Relaxed surfaces of Pd7Se2 (P21/c)

Miller indices refer to the conventional cell with roughly a = 5.5 Å, b = 5.4 Å, c = 9.4 Å, beta = 93.6°. A slab's termination, or an adsorbate's site, needn't be the most stable one. Unless it was free, the lattice is the bulk crystal's, which may come from another functional.

A (012) slab (84 Pd and 24 Se atoms), relaxed in RPBE with the first 58 atoms held:
108
Lattice="11.3495 0 0 -0.5872 14.5849 0 0 0 24.8733" pbc="T T F"
Pd -0.422 14.178 6.004
Pd 5.253 14.178 6.004
Pd 1.547 12.212 6.385
Pd 7.221 12.212 6.385
Pd 2.958 9.381 6.734
Pd 8.633 9.381 6.734
Se 0.242 3.012 6.809
Se 5.917 3.012 6.809
Pd -0.216 7.773 6.769
Pd 5.459 7.773 6.769
Pd 2.106 1.386 6.905
Pd 7.78 1.386 6.905
Se 0.58 10.066 7.084
Se 6.255 10.066 7.084
Se 3.534 6.249 7.158
Se 9.209 6.249 7.158
Se 3.093 13.925 7.16
Se 8.768 13.925 7.16
Pd 1.184 5.154 7.46
Pd 6.859 5.154 7.46
Pd 4.434 11.807 7.453
Pd 10.109 11.807 7.453
Pd 3.56 3.757 7.629
Pd 9.235 3.757 7.629
Pd 4.878 1.227 8.225
Pd 10.553 1.227 8.225
Pd 0.634 13.834 8.543
Pd 6.308 13.834 8.543
Pd 2.113 7.582 8.65
Pd 7.788 7.582 8.65
Pd 4.637 9.229 9
Pd 10.312 9.229 9
Pd 2.092 11.019 8.963
Pd 7.767 11.019 8.963
Pd 5.088 6.4 9.246
Pd 10.762 6.4 9.246
Pd -0.062 3.657 9.509
Pd 5.612 3.657 9.509
Pd 2.283 1.721 9.616
Pd 7.958 1.721 9.616
Pd 2.511 5.041 9.985
Pd 8.186 5.041 9.985
Pd 3.158 13.566 10.061
Pd 8.833 13.566 10.061
Pd -0.356 11.721 10.191
Pd 5.319 11.721 10.191
Pd 1.048 9.24 10.83
Pd 6.723 9.24 10.83
Se 0.737 13.841 10.947
Se 6.412 13.841 10.947
Se 3.47 10.153 10.995
Se 9.145 10.153 10.995
Pd 5.381 1.154 11.055
Pd 11.056 1.154 11.055
Se 1.031 6.739 11.116
Se 6.705 6.739 11.116
Se 3.763 3.051 11.163
Se 9.438 3.051 11.163
Pd 3.519 7.692 11.197
Pd 9.164 7.681 11.311
Pd 10.588 5.098 11.919
Pd 4.845 5.235 11.867
Pd 6.99 3.26 11.993
Pd 7.655 11.907 12.041
Pd 1.903 11.845 12.06
Pd 2.624 0.888 12.343
Pd 8.637 0.414 12.419
Pd 10.288 13.156 12.629
Pd 1.503 3.545 12.823
Pd 5.097 10.647 12.922
Pd 7.98 5.651 12.973
Pd 5.589 7.77 13.039
Pd 10.845 10.365 12.974
Pd 4.071 13.592 12.97
Pd -0.09 7.531 13.09
Pd 4.454 3.008 13.441
Pd 2.635 6.213 13.421
Pd 2.363 9.097 13.37
Pd 7.9 9.355 13.418
Pd 9.294 3.027 13.584
Pd 6.396 1.162 13.734
Pd 0.002 1.19 13.773
Pd 6.485 13.039 14.331
Pd 1.245 13.596 14.322
Pd 5.492 5.462 14.61
Pd 8.909 11.59 14.628
Pd 11.099 5.141 14.714
Pd 2.987 11.432 14.683
Se 6.491 10.619 15.007
Pd 7.495 7.292 15.143
Se 0.845 10.025 15.087
Se 10.166 13.607 15.122
Se 1.055 2.939 15.247
Pd 10 8.672 15.182
Pd 4.507 8.963 15.196
Pd 8.814 0.506 15.255
Pd 3.181 1.412 15.283
Se 3.593 13.722 15.385
Pd 3.056 4.284 15.493
Pd 7.992 4.56 15.605
Pd 1.264 7.547 15.558
Se 3.652 6.706 15.682
Pd 5.597 3.035 15.878
Pd 10.112 2.829 16.232
Se 9.559 6.451 16.172
Pd 6.15 0.314 16.271
Pd 0.659 0.692 16.446
Se 7.74 2.248 16.816

A (012) slab with O2H added as an adsorbate (1 H, 2 O, 84 Pd and 24 Se atoms), relaxed in RPBE with the first 58 atoms held:
111
Lattice="11.3495 0 0 -0.5872 14.5849 0 0 0 24.8733" pbc="T T F"
Pd -0.422 14.178 6.004
Pd 5.253 14.178 6.004
Pd 1.547 12.212 6.385
Pd 7.221 12.212 6.385
Pd 2.958 9.381 6.734
Pd 8.633 9.381 6.734
Se 0.242 3.012 6.809
Se 5.917 3.012 6.809
Pd -0.216 7.773 6.769
Pd 5.459 7.773 6.769
Pd 2.106 1.386 6.905
Pd 7.78 1.386 6.905
Se 0.58 10.066 7.084
Se 6.255 10.066 7.084
Se 3.534 6.249 7.158
Se 9.209 6.249 7.158
Se 3.093 13.925 7.16
Se 8.768 13.925 7.16
Pd 1.184 5.154 7.46
Pd 6.859 5.154 7.46
Pd 4.434 11.807 7.453
Pd 10.109 11.807 7.453
Pd 3.56 3.757 7.629
Pd 9.235 3.757 7.629
Pd 4.878 1.227 8.225
Pd 10.553 1.227 8.225
Pd 0.634 13.834 8.543
Pd 6.308 13.834 8.543
Pd 2.113 7.582 8.65
Pd 7.788 7.582 8.65
Pd 4.637 9.229 9
Pd 10.312 9.229 9
Pd 2.092 11.019 8.963
Pd 7.767 11.019 8.963
Pd 5.088 6.4 9.246
Pd 10.762 6.4 9.246
Pd -0.062 3.657 9.509
Pd 5.612 3.657 9.509
Pd 2.283 1.721 9.616
Pd 7.958 1.721 9.616
Pd 2.511 5.041 9.985
Pd 8.186 5.041 9.985
Pd 3.158 13.566 10.061
Pd 8.833 13.566 10.061
Pd -0.356 11.721 10.191
Pd 5.319 11.721 10.191
Pd 1.048 9.24 10.83
Pd 6.723 9.24 10.83
Se 0.737 13.841 10.947
Se 6.412 13.841 10.947
Se 3.47 10.153 10.995
Se 9.145 10.153 10.995
Pd 5.381 1.154 11.055
Pd 11.056 1.154 11.055
Se 1.031 6.739 11.116
Se 6.705 6.739 11.116
Se 3.763 3.051 11.163
Se 9.438 3.051 11.163
Pd 9.13 7.638 11.304
Pd 3.552 7.705 11.257
Pd 10.558 5.164 11.941
Pd 6.997 3.17 12.047
Pd 4.849 5.144 12.002
Pd 7.569 11.916 12.076
Pd 1.941 11.962 12.097
Pd 2.794 0.617 12.318
Pd 8.488 0.712 12.271
Pd 1.495 3.317 12.251
Pd 4.495 13.233 12.481
Pd 10.08 13.344 12.524
Pd -0.427 10.594 12.897
Pd 5.73 7.715 13.043
Pd -0.108 7.757 13.035
Pd 5.082 10.465 12.981
Pd 7.862 5.596 13.106
Pd 2.444 6.236 13.332
Pd 8.059 9.473 13.346
Pd 2.381 9.412 13.381
Pd 4.414 2.675 13.536
Pd 9.487 3.056 13.658
Pd 0.348 1.01 13.781
Pd 6.235 0.638 13.878
Pd 8.997 11.78 14.592
Pd 3.225 12.048 14.645
Pd 6.3 12.482 14.648
Pd -0.061 5.417 14.685
Pd 0.479 12.905 14.657
Pd 9.159 0.012 14.809
Pd 6.82 3.225 14.772
Pd 5.324 5.551 14.762
Pd 3.061 0.31 15.03
Pd 2.478 3.995 14.968
Pd 4.265 8.42 15.145
Se 6.362 9.885 15.098
Se 1.021 10.482 15.083
Se 0.187 2.983 15.201
Pd 7.672 7.482 15.206
Pd 10.14 9.164 15.164
O 3.523 2.271 15.345
Pd 1.246 7.823 15.53
Se 4.592 13.888 15.731
Pd 8.658 4.925 15.819
Se 3.197 6.288 15.757
Se 9.933 6.981 16.207
Se 9.963 13.276 16.247
Pd 9.509 2.294 16.43
Pd 0.556 0.681 16.537
Pd 7.08 0.805 16.467
Se 7.334 3.167 17.129
O 1.089 0.926 18.445
H 0.366 1.335 18.954

A (012) slab with O2H added as an adsorbate (1 H, 2 O, 84 Pd and 24 Se atoms), relaxed in RPBE with the first 58 atoms held:
111
Lattice="11.3495 0 0 -0.5872 14.5849 0 0 0 24.8733" pbc="T T F"
Pd -0.422 14.178 6.004
Pd 5.253 14.178 6.004
Pd 1.547 12.212 6.385
Pd 7.221 12.212 6.385
Pd 2.958 9.381 6.734
Pd 8.633 9.381 6.734
Se 0.242 3.012 6.809
Se 5.917 3.012 6.809
Pd -0.216 7.773 6.769
Pd 5.459 7.773 6.769
Pd 2.106 1.386 6.905
Pd 7.78 1.386 6.905
Se 0.58 10.066 7.084
Se 6.255 10.066 7.084
Se 3.534 6.249 7.158
Se 9.209 6.249 7.158
Se 3.093 13.925 7.16
Se 8.768 13.925 7.16
Pd 1.184 5.154 7.46
Pd 6.859 5.154 7.46
Pd 4.434 11.807 7.453
Pd 10.109 11.807 7.453
Pd 3.56 3.757 7.629
Pd 9.235 3.757 7.629
Pd 4.878 1.227 8.225
Pd 10.553 1.227 8.225
Pd 0.634 13.834 8.543
Pd 6.308 13.834 8.543
Pd 2.113 7.582 8.65
Pd 7.788 7.582 8.65
Pd 4.637 9.229 9
Pd 10.312 9.229 9
Pd 2.092 11.019 8.963
Pd 7.767 11.019 8.963
Pd 5.088 6.4 9.246
Pd 10.762 6.4 9.246
Pd -0.062 3.657 9.509
Pd 5.612 3.657 9.509
Pd 2.283 1.721 9.616
Pd 7.958 1.721 9.616
Pd 2.511 5.041 9.985
Pd 8.186 5.041 9.985
Pd 3.158 13.566 10.061
Pd 8.833 13.566 10.061
Pd -0.356 11.721 10.191
Pd 5.319 11.721 10.191
Pd 1.048 9.24 10.83
Pd 6.723 9.24 10.83
Se 0.737 13.841 10.947
Se 6.412 13.841 10.947
Se 3.47 10.153 10.995
Se 9.145 10.153 10.995
Pd 5.381 1.154 11.055
Pd 11.056 1.154 11.055
Se 1.031 6.739 11.116
Se 6.705 6.739 11.116
Se 3.763 3.051 11.163
Se 9.438 3.051 11.163
Pd 3.472 7.661 11.184
Pd 9.204 7.72 11.359
Pd 4.926 5.136 11.917
Pd 10.566 5.204 11.9
Pd 7.015 3.294 12.089
Pd 1.987 11.885 12.077
Pd 8.534 0.814 12.237
Pd 7.543 11.857 12.183
Pd 2.778 0.646 12.42
Pd 10.094 13.142 12.575
Pd 4.681 13.276 12.621
Pd 1.088 3.068 12.83
Pd 5.062 10.463 12.807
Pd 2.345 5.644 12.869
Pd 10.915 10.434 12.931
Pd 5.401 7.649 13.052
Pd 0.069 7.67 13.126
Pd 7.907 5.884 13.174
Pd 7.652 9.235 13.441
Pd 2.464 9.35 13.447
Pd 4.146 2.913 13.54
Pd 9.397 3.357 13.655
Pd 6.335 1.196 13.818
Pd 10.867 0.936 14.02
Pd 1.045 13.421 14.218
Pd 7.896 13.769 14.393
Pd 3.224 11.69 14.599
Pd 4.668 5.464 14.712
Pd 8.988 11.225 14.714
Pd 11.047 5.507 14.768
Pd 3.57 14.45 14.834
Pd 6.822 3.793 15.01
Se 0.476 9.226 15.019
Pd 6.071 11.807 15.023
Pd 9.503 7.985 15.084
Pd 2.084 1.518 15.179
Se 0.132 3.084 15.175
Pd 2.14 7.187 15.171
Se 10.179 13.307 15.216
Pd 2.281 4.341 15.281
Pd 4.705 9.22 15.3
Se 8.617 5.61 15.527
Pd 8.595 1.642 15.57
Pd 6.731 7.279 15.575
Se 7.272 9.743 15.824
Pd 4.552 2.4 16.176
Pd 5.979 14.522 16.292
Se 4.233 7.091 16.427
Se 4.282 12.784 16.472
Se 6.801 2.311 17.047
O 2.908 1.575 17.244
O 2.221 2.504 18.168
H 2.19 1.935 18.963

A (012) slab with CO added as an adsorbate (1 C, 1 O, 84 Pd and 24 Se atoms), relaxed in RPBE with the first 50 atoms held:
110
Lattice="11.3495 0 0 -0.5872 14.5849 0 0 0 24.8733" pbc="T T F"
Pd 0.023 0.085 6.068
Pd 5.698 0.085 6.068
Pd 4.915 2.769 6.27
Pd 10.59 2.769 6.27
Se 3.681 6.842 6.261
Se 9.356 6.842 6.261
Pd 2.703 4.569 6.547
Pd 8.378 4.569 6.547
Pd 1.397 7.716 6.792
Pd 7.072 7.716 6.792
Pd 2.49 1.417 7.031
Pd 8.165 1.417 7.031
Pd 4.503 8.989 7.118
Pd 10.178 8.989 7.118
Se 0.847 10.591 7.399
Se 6.522 10.591 7.399
Pd 5.441 5.434 7.489
Pd 11.115 5.434 7.489
Pd 3.394 11.647 7.606
Pd 9.068 11.647 7.606
Se 3.369 14.11 7.644
Se 9.043 14.11 7.644
Se 1.042 3.323 7.792
Se 6.717 3.323 7.792
Pd 0.955 13.094 7.869
Pd 6.629 13.094 7.869
Pd 0.088 1.147 8.621
Pd 5.762 1.147 8.621
Pd 2.99 6.414 8.672
Pd 8.664 6.414 8.672
Pd 3.78 3.208 8.784
Pd 9.455 3.208 8.784
Pd 2.327 9.309 8.919
Pd 8.001 9.309 8.919
Pd -0.062 7.749 9.246
Pd 5.612 7.749 9.246
Pd 5.088 10.492 9.509
Pd 10.762 10.492 9.509
Pd 4.563 13.235 9.772
Pd 10.238 13.235 9.772
Pd 2.804 0.586 9.879
Pd 8.479 0.586 9.879
Pd 1.989 11.852 10.248
Pd 7.664 11.852 10.248
Pd 1.342 3.326 10.324
Pd 7.017 3.326 10.324
Pd 4.856 5.172 10.454
Pd 10.531 5.172 10.454
Pd 3.452 7.652 11.093
Pd 9.127 7.652 11.093
Se 6.911 6.526 10.857
Se 3.811 3.036 11.243
Se 9.539 3.064 11.236
Se 0.991 6.694 11.334
Se 9.07 10.106 11.295
Se 0.777 13.764 11.305
Se 6.45 13.793 11.301
Pd 11.074 1.098 11.421
Se 3.451 10.162 11.449
Pd 5.408 1.136 11.457
Pd 6.535 8.989 11.508
Pd 1.027 9.166 11.498
Pd 10.778 11.75 12.096
Pd 5.251 11.783 12.168
Pd 2.629 4.973 12.329
Pd 8.174 5.034 12.368
Pd 2.317 1.684 12.586
Pd 8.704 13.707 12.63
Pd 7.97 1.927 12.664
Pd 3.121 13.734 12.718
Pd 5.384 6.62 12.841
Pd 0.105 3.548 12.913
Pd 5.614 3.744 12.884
Pd 10.631 6.349 13.216
Pd 10.35 9.216 13.3
Pd 7.682 10.717 13.288
Pd 1.828 11.081 13.407
Pd 4.655 9.441 13.527
Pd 2.548 7.383 13.697
Pd 0.326 13.861 13.673
Pd 5.976 14.116 13.665
Pd 7.797 7.761 13.821
Pd 10.358 1.288 14.276
Pd 4.68 1.615 14.343
Pd 9.263 3.935 14.702
Pd 4.146 11.891 14.833
Pd 9.752 11.914 14.76
Pd 1.279 5.145 14.877
Pd 4.09 5.058 14.882
Pd 6.9 5.35 14.943
Se 3.084 14.081 15.211
Se 8.279 14.072 15.178
Pd 1.891 1.35 15.293
Se 9.257 6.444 15.349
Se 6.595 9.629 15.334
Se 0.201 10.225 15.316
Pd 7.5 1.675 15.361
Se 0.158 3.091 15.543
Pd 5.067 7.625 15.494
Pd 0.214 7.731 15.524
Pd 2.643 9.424 15.595
Pd 6.86 12.09 15.579
Se 5.74 3.366 15.753
Pd 9.082 9.266 15.776
Pd 1.436 12.329 15.979
Se 2.699 6.894 16.127
Pd 10.687 14.057 16.34
Pd 5.233 14.239 16.307
C 0.563 13.187 17.63
O 0.698 13.122 18.795

A (012) slab with CO added as an adsorbate (1 C, 1 O, 84 Pd and 24 Se atoms), relaxed in RPBE with the first 58 atoms held:
110
Lattice="11.3495 0 0 -0.5872 14.5849 0 0 0 24.8733" pbc="T T F"
Pd -0.422 14.178 6.004
Pd 5.253 14.178 6.004
Pd 1.547 12.212 6.385
Pd 7.221 12.212 6.385
Pd 2.958 9.381 6.734
Pd 8.633 9.381 6.734
Se 0.242 3.012 6.809
Se 5.917 3.012 6.809
Pd -0.216 7.773 6.769
Pd 5.459 7.773 6.769
Pd 2.106 1.386 6.905
Pd 7.78 1.386 6.905
Se 0.58 10.066 7.084
Se 6.255 10.066 7.084
Se 3.534 6.249 7.158
Se 9.209 6.249 7.158
Se 3.093 13.925 7.16
Se 8.768 13.925 7.16
Pd 1.184 5.154 7.46
Pd 6.859 5.154 7.46
Pd 4.434 11.807 7.453
Pd 10.109 11.807 7.453
Pd 3.56 3.757 7.629
Pd 9.235 3.757 7.629
Pd 4.878 1.227 8.225
Pd 10.553 1.227 8.225
Pd 0.634 13.834 8.543
Pd 6.308 13.834 8.543
Pd 2.113 7.582 8.65
Pd 7.788 7.582 8.65
Pd 4.637 9.229 9
Pd 10.312 9.229 9
Pd 2.092 11.019 8.963
Pd 7.767 11.019 8.963
Pd 5.088 6.4 9.246
Pd 10.762 6.4 9.246
Pd -0.062 3.657 9.509
Pd 5.612 3.657 9.509
Pd 2.283 1.721 9.616
Pd 7.958 1.721 9.616
Pd 2.511 5.041 9.985
Pd 8.186 5.041 9.985
Pd 3.158 13.566 10.061
Pd 8.833 13.566 10.061
Pd -0.356 11.721 10.191
Pd 5.319 11.721 10.191
Pd 1.048 9.24 10.83
Pd 6.723 9.24 10.83
Se 0.737 13.841 10.947
Se 6.412 13.841 10.947
Se 3.47 10.153 10.995
Se 9.145 10.153 10.995
Pd 5.381 1.154 11.055
Pd 11.056 1.154 11.055
Se 1.031 6.739 11.116
Se 6.705 6.739 11.116
Se 3.763 3.051 11.163
Se 9.438 3.051 11.163
Pd 3.462 7.652 11.198
Pd 9.222 7.723 11.355
Pd 4.903 5.149 11.913
Pd 10.559 5.21 11.9
Pd 7 3.327 12.071
Pd 1.982 11.891 12.082
Pd 8.513 0.814 12.23
Pd 7.539 11.863 12.181
Pd 2.758 0.663 12.402
Pd 10.089 13.132 12.576
Pd 4.688 13.301 12.645
Pd 5.064 10.476 12.811
Pd 1.003 3.116 12.934
Pd 2.333 5.604 12.927
Pd 10.914 10.422 12.95
Pd 0.098 7.66 13.142
Pd 5.408 7.659 13.053
Pd 7.908 5.912 13.177
Pd 7.677 9.225 13.434
Pd 3.999 2.959 13.53
Pd 2.484 9.358 13.46
Pd 9.354 3.336 13.62
Pd 6.312 1.298 13.834
Pd 10.868 0.91 14
Pd 1.038 13.461 14.233
Pd 7.865 13.819 14.41
Pd 3.222 11.725 14.6
Pd -0.209 5.44 14.731
Pd 4.658 5.478 14.713
Pd 8.954 11.262 14.682
Pd 3.541 14.508 14.834
Pd 6.909 3.879 15.038
Se 0.515 9.223 15.027
Pd 6.054 11.841 15.027
Pd 9.542 8.003 15.085
Pd 2.174 7.169 15.19
Se 10.158 13.315 15.225
Pd 2.025 1.544 15.267
Se -0.068 3.017 15.26
Pd 4.716 9.235 15.302
Pd 2.34 4.259 15.535
Se 8.68 5.674 15.517
Pd 6.753 7.296 15.576
Pd 8.69 1.682 15.653
Se 7.256 9.773 15.805
Pd 4.582 2.433 16.109
Pd 6.537 0.037 16.29
Se 4.272 7.106 16.44
Se 4.278 12.846 16.464
C 2.73 2.719 16.908
Se 6.862 2.378 17.066
O 2.372 2.673 18.041

A (012) slab (84 Pd and 24 Se atoms), relaxed in RPBE with the first 58 atoms held:
108
Lattice="11.3495 0 0 -0.5872 14.5849 0 0 0 24.8733" pbc="T T F"
Pd -0.422 14.178 6.004
Pd 5.253 14.178 6.004
Pd 1.547 12.212 6.385
Pd 7.221 12.212 6.385
Pd 2.958 9.381 6.734
Pd 8.633 9.381 6.734
Se 0.242 3.012 6.809
Se 5.917 3.012 6.809
Pd -0.216 7.773 6.769
Pd 5.459 7.773 6.769
Pd 2.106 1.386 6.905
Pd 7.78 1.386 6.905
Se 0.58 10.066 7.084
Se 6.255 10.066 7.084
Se 3.534 6.249 7.158
Se 9.209 6.249 7.158
Se 3.093 13.925 7.16
Se 8.768 13.925 7.16
Pd 1.184 5.154 7.46
Pd 6.859 5.154 7.46
Pd 4.434 11.807 7.453
Pd 10.109 11.807 7.453
Pd 3.56 3.757 7.629
Pd 9.235 3.757 7.629
Pd 4.878 1.227 8.225
Pd 10.553 1.227 8.225
Pd 0.634 13.834 8.543
Pd 6.308 13.834 8.543
Pd 2.113 7.582 8.65
Pd 7.788 7.582 8.65
Pd 4.637 9.229 9
Pd 10.312 9.229 9
Pd 2.092 11.019 8.963
Pd 7.767 11.019 8.963
Pd 5.088 6.4 9.246
Pd 10.762 6.4 9.246
Pd -0.062 3.657 9.509
Pd 5.612 3.657 9.509
Pd 2.283 1.721 9.616
Pd 7.958 1.721 9.616
Pd 2.511 5.041 9.985
Pd 8.186 5.041 9.985
Pd 3.158 13.566 10.061
Pd 8.833 13.566 10.061
Pd -0.356 11.721 10.191
Pd 5.319 11.721 10.191
Pd 1.048 9.24 10.83
Pd 6.723 9.24 10.83
Se 0.737 13.841 10.947
Se 6.412 13.841 10.947
Se 3.47 10.153 10.995
Se 9.145 10.153 10.995
Pd 5.381 1.154 11.055
Pd 11.056 1.154 11.055
Se 1.031 6.739 11.116
Se 6.705 6.739 11.116
Se 3.763 3.051 11.163
Se 9.438 3.051 11.163
Pd 3.472 7.658 11.191
Pd 9.218 7.725 11.35
Pd 4.927 5.142 11.908
Pd 10.558 5.21 11.893
Pd 7.013 3.297 12.099
Pd 1.986 11.882 12.078
Pd 8.518 0.82 12.245
Pd 7.53 11.857 12.182
Pd 2.849 0.589 12.395
Pd 10.077 13.141 12.581
Pd 4.691 13.277 12.644
Pd 1.039 3.102 12.802
Pd 5.061 10.455 12.812
Pd 2.352 5.635 12.889
Pd 10.924 10.434 12.946
Pd 5.406 7.643 13.061
Pd 0.08 7.666 13.132
Pd 7.927 5.908 13.163
Pd 7.666 9.225 13.436
Pd 4.156 2.93 13.51
Pd 2.475 9.34 13.452
Pd 9.409 3.364 13.659
Pd 6.316 1.18 13.823
Pd 10.807 0.943 14.033
Pd 1.023 13.422 14.217
Pd 7.853 13.78 14.408
Pd 3.221 11.688 14.604
Pd 4.671 5.45 14.719
Pd 11.118 5.462 14.742
Pd 8.974 11.243 14.696
Pd 3.553 14.43 14.887
Pd 2.1 1.508 14.997
Pd 6.873 3.85 15.015
Se 0.498 9.211 15.024
Pd 6.073 11.772 15.043
Pd 9.524 7.976 15.089
Se 0.194 3.041 15.218
Pd 2.164 7.164 15.186
Se 10.153 13.322 15.227
Pd 2.346 4.256 15.333
Pd 4.717 9.202 15.306
Se 8.676 5.607 15.499
Pd 8.559 1.656 15.588
Pd 6.756 7.257 15.577
Se 7.308 9.717 15.823
Pd 4.538 2.368 16.058
Pd 5.934 14.544 16.33
Se 4.264 7.075 16.437
Se 4.294 12.747 16.497
Se 6.747 2.349 17.035

A (012) slab with O added as an adsorbate (1 O, 84 Pd and 24 Se atoms), relaxed in RPBE with the first 58 atoms held:
109
Lattice="11.3495 0 0 -0.5872 14.5849 0 0 0 24.8733" pbc="T T F"
Pd -0.422 14.178 6.004
Pd 5.253 14.178 6.004
Pd 1.547 12.212 6.385
Pd 7.221 12.212 6.385
Pd 2.958 9.381 6.734
Pd 8.633 9.381 6.734
Se 0.242 3.012 6.809
Se 5.917 3.012 6.809
Pd -0.216 7.773 6.769
Pd 5.459 7.773 6.769
Pd 2.106 1.386 6.905
Pd 7.78 1.386 6.905
Se 0.58 10.066 7.084
Se 6.255 10.066 7.084
Se 3.534 6.249 7.158
Se 9.209 6.249 7.158
Se 3.093 13.925 7.16
Se 8.768 13.925 7.16
Pd 1.184 5.154 7.46
Pd 6.859 5.154 7.46
Pd 4.434 11.807 7.453
Pd 10.109 11.807 7.453
Pd 3.56 3.757 7.629
Pd 9.235 3.757 7.629
Pd 4.878 1.227 8.225
Pd 10.553 1.227 8.225
Pd 0.634 13.834 8.543
Pd 6.308 13.834 8.543
Pd 2.113 7.582 8.65
Pd 7.788 7.582 8.65
Pd 4.637 9.229 9
Pd 10.312 9.229 9
Pd 2.092 11.019 8.963
Pd 7.767 11.019 8.963
Pd 5.088 6.4 9.246
Pd 10.762 6.4 9.246
Pd -0.062 3.657 9.509
Pd 5.612 3.657 9.509
Pd 2.283 1.721 9.616
Pd 7.958 1.721 9.616
Pd 2.511 5.041 9.985
Pd 8.186 5.041 9.985
Pd 3.158 13.566 10.061
Pd 8.833 13.566 10.061
Pd -0.356 11.721 10.191
Pd 5.319 11.721 10.191
Pd 1.048 9.24 10.83
Pd 6.723 9.24 10.83
Se 0.737 13.841 10.947
Se 6.412 13.841 10.947
Se 3.47 10.153 10.995
Se 9.145 10.153 10.995
Pd 5.381 1.154 11.055
Pd 11.056 1.154 11.055
Se 1.031 6.739 11.116
Se 6.705 6.739 11.116
Se 3.763 3.051 11.163
Se 9.438 3.051 11.163
Pd 3.489 7.658 11.211
Pd 9.241 7.722 11.377
Pd 4.939 5.148 11.914
Pd 10.625 5.181 11.924
Pd 7.006 3.248 12.112
Pd 7.58 11.811 12.067
Pd 1.986 11.891 12.101
Pd 8.47 0.789 12.325
Pd 1.45 3.02 12.283
Pd 2.974 0.453 12.421
Pd 4.663 13.236 12.684
Pd 10.056 13.303 12.667
Pd 5.092 10.436 12.812
Pd 2.345 5.618 12.913
Pd 10.846 10.416 12.914
Pd 5.482 7.685 13.055
Pd 7.854 5.932 13.162
Pd 0.138 7.638 13.173
Pd 2.417 9.365 13.393
Pd 4.146 3.006 13.529
Pd 7.76 9.292 13.47
Pd 9.321 3.553 13.733
Pd 6.021 1.1 13.813
Pd 10.883 1.335 13.854
Pd 7.103 13.49 14.213
Pd 0.657 12.417 14.495
Pd 3.34 11.615 14.621
Pd 4.643 5.498 14.739
Pd 9.051 11.48 14.658
Pd -0.14 5.403 14.775
Pd 2.036 1.501 14.895
Pd 6.751 3.774 14.938
Se 0.477 9.326 14.991
Se 9.381 13.912 15.047
Pd 9.564 7.784 15.077
Pd 2.225 7.17 15.194
Pd 4.435 9.051 15.224
Pd 3.373 14.248 15.235
Pd 8.46 1.426 15.302
Pd 2.336 4.17 15.29
Pd 6.214 11.118 15.277
O 1.39 14.101 15.349
Se 8.643 5.468 15.44
Se 0.165 3.069 15.562
Pd 6.74 7.401 15.606
Se 8.027 9.581 15.949
Pd 4.503 2.319 16.079
Pd 5.785 14.52 16.408
Se 4.319 7.045 16.535
Se 4.565 12.406 16.569
Se 6.787 2.303 16.925

A (012) slab (84 Pd and 24 Se atoms), relaxed in RPBE with the first 58 atoms held:
108
Lattice="11.3495 0 0 -0.5872 14.5849 0 0 0 24.8733" pbc="T T F"
Pd -0.422 14.178 6.004
Pd 5.253 14.178 6.004
Pd 1.547 12.212 6.385
Pd 7.221 12.212 6.385
Pd 2.958 9.381 6.734
Pd 8.633 9.381 6.734
Se 0.242 3.012 6.809
Se 5.917 3.012 6.809
Pd -0.216 7.773 6.769
Pd 5.459 7.773 6.769
Pd 2.106 1.386 6.905
Pd 7.78 1.386 6.905
Se 0.58 10.066 7.084
Se 6.255 10.066 7.084
Se 3.534 6.249 7.158
Se 9.209 6.249 7.158
Se 3.093 13.925 7.16
Se 8.768 13.925 7.16
Pd 1.184 5.154 7.46
Pd 6.859 5.154 7.46
Pd 4.434 11.807 7.453
Pd 10.109 11.807 7.453
Pd 3.56 3.757 7.629
Pd 9.235 3.757 7.629
Pd 4.878 1.227 8.225
Pd 10.553 1.227 8.225
Pd 0.634 13.834 8.543
Pd 6.308 13.834 8.543
Pd 2.113 7.582 8.65
Pd 7.788 7.582 8.65
Pd 4.637 9.229 9
Pd 10.312 9.229 9
Pd 2.092 11.019 8.963
Pd 7.767 11.019 8.963
Pd 5.088 6.4 9.246
Pd 10.762 6.4 9.246
Pd -0.062 3.657 9.509
Pd 5.612 3.657 9.509
Pd 2.283 1.721 9.616
Pd 7.958 1.721 9.616
Pd 2.511 5.041 9.985
Pd 8.186 5.041 9.985
Pd 3.158 13.566 10.061
Pd 8.833 13.566 10.061
Pd -0.356 11.721 10.191
Pd 5.319 11.721 10.191
Pd 1.048 9.24 10.83
Pd 6.723 9.24 10.83
Se 0.737 13.841 10.947
Se 6.412 13.841 10.947
Se 3.47 10.153 10.995
Se 9.145 10.153 10.995
Pd 5.381 1.154 11.055
Pd 11.056 1.154 11.055
Se 1.031 6.739 11.116
Se 6.705 6.739 11.116
Se 3.763 3.051 11.163
Se 9.438 3.051 11.163
Pd 3.487 7.661 11.201
Pd 9.218 7.714 11.366
Pd 4.929 5.149 11.898
Pd 10.618 5.171 11.918
Pd 7.017 3.271 12.116
Pd 7.558 11.794 12.066
Pd 1.939 11.912 12.106
Pd 8.528 0.834 12.299
Pd 1.462 3.026 12.294
Pd 2.954 0.432 12.453
Pd 10.008 13.239 12.612
Pd 4.76 13.254 12.704
Pd 5.07 10.444 12.833
Pd 2.355 5.63 12.903
Pd 10.891 10.428 12.938
Pd 0.083 7.631 13.149
Pd 5.457 7.674 13.053
Pd 7.871 5.891 13.164
Pd 2.398 9.36 13.39
Pd 4.231 2.953 13.516
Pd 7.721 9.278 13.466
Pd 9.403 3.443 13.725
Pd 6.236 1.128 13.827
Pd 11.013 1.22 13.85
Pd 7.372 13.559 14.198
Pd 0.897 13.492 14.293
Pd 3.213 11.681 14.557
Pd 4.748 5.445 14.713
Pd 9.01 11.404 14.654
Pd -0.149 5.39 14.769
Pd 2.164 1.592 14.914
Pd 6.876 3.722 14.994
Se 0.486 9.19 15.021
Pd 3.497 14.354 14.994
Pd 9.551 7.844 15.117
Se 9.787 13.713 15.1
Pd 2.185 7.168 15.188
Pd 4.456 9.079 15.217
Pd 2.396 4.261 15.316
Pd 6.13 11.298 15.292
Pd 8.66 1.367 15.434
Se 8.685 5.482 15.438
Se 0.237 3.036 15.493
Pd 6.746 7.365 15.582
Se 7.853 9.607 15.933
Pd 4.593 2.308 16.074
Pd 5.902 14.429 16.368
Se 4.295 7.017 16.47
Se 4.347 12.552 16.492
Se 6.879 2.197 16.94
